Relaxed surfaces of CaCo2Si3 (I4/mmm)

Miller indices refer to the conventional cell with roughly a = 3.9 Å, c = 23.4 Å. A slab's termination, or an adsorbate's site, needn't be the most stable one. Unless it was free, the lattice is the bulk crystal's, which may come from another functional.

A (001) slab with N added as an adsorbate (4 Ca, 8 Co, 1 N and 12 Si atoms), relaxed in RPBE with the first 17 atoms held:
25
Lattice="5.5889 0 0 0 5.5889 0 0 0 27.0456" pbc="T T F"
Ca 0 0 6.387
Si 2.794 0 7.517
Si 0 2.794 7.522
Co 1.408 1.408 8.631
Co 4.18 1.408 8.631
Co 1.408 4.181 8.631
Co 4.18 4.181 8.631
Si 0 0 9.871
Si 2.794 2.794 9.871
Ca 2.794 0 11.051
Ca 0 2.794 11.051
Co 0 0 12.343
Co 2.794 2.794 12.343
Si 1.397 1.397 13.479
Si 4.192 1.397 13.479
Si 1.397 4.192 13.479
Si 4.192 4.192 13.479
Si 3.741 4.64 15.732
Si 4.15 1.44 15.869
Si 1.354 4.23 15.869
Si 1.585 1.209 15.952
Co 2.916 2.967 16.953
Co 5.415 5.466 16.95
N 4.222 4.16 17.543
Ca 0.187 2.605 18.199

A (001) slab with N added as an adsorbate (4 Ca, 8 Co, 1 N and 12 Si atoms), relaxed in RPBE with the first 17 atoms held:
25
Lattice="5.5889 0 0 0 5.5889 0 0 0 27.0456" pbc="T T F"
Ca 0 0 6.387
Si 2.794 0 7.517
Si 0 2.794 7.522
Co 1.408 1.408 8.631
Co 4.18 1.408 8.631
Co 1.408 4.181 8.631
Co 4.18 4.181 8.631
Si 0 0 9.871
Si 2.794 2.794 9.871
Ca 2.794 0 11.051
Ca 0 2.794 11.051
Co 0 0 12.343
Co 2.794 2.794 12.343
Si 1.397 1.397 13.479
Si 4.192 1.397 13.479
Si 1.397 4.192 13.479
Si 4.192 4.192 13.479
Si 4.587 3.792 15.7
Si 1.579 1.217 15.942
Si 4.171 1.285 15.891
Si 1.506 4.208 15.89
Co 2.983 2.936 16.998
Co 5.445 5.397 16.998
N 4.231 4.147 17.614
Ca 0.258 2.538 18.233

A (001) slab (4 Ca, 8 Co and 12 Si atoms), relaxed in RPBE with the first 17 atoms held:
24
Lattice="5.5889 0 0 0 5.5889 0 0 0 27.0456" pbc="T T F"
Ca 0 0 6.387
Si 2.794 0 7.517
Si 0 2.794 7.522
Co 1.408 1.408 8.631
Co 4.18 1.408 8.631
Co 1.408 4.181 8.631
Co 4.18 4.181 8.631
Si 0 0 9.871
Si 2.794 2.794 9.871
Ca 2.794 0 11.051
Ca 0 2.794 11.051
Co 0 0 12.343
Co 2.794 2.794 12.343
Si 1.397 1.397 13.479
Si 4.192 1.397 13.479
Si 1.397 4.192 13.479
Si 4.192 4.192 13.479
Si 1.466 1.329 15.869
Si 4.124 1.33 15.868
Si 1.465 4.259 15.868
Si 4.122 4.261 15.869
Co 0 0 16.886
Co 2.795 2.794 16.887
Ca 5.588 2.796 18.159
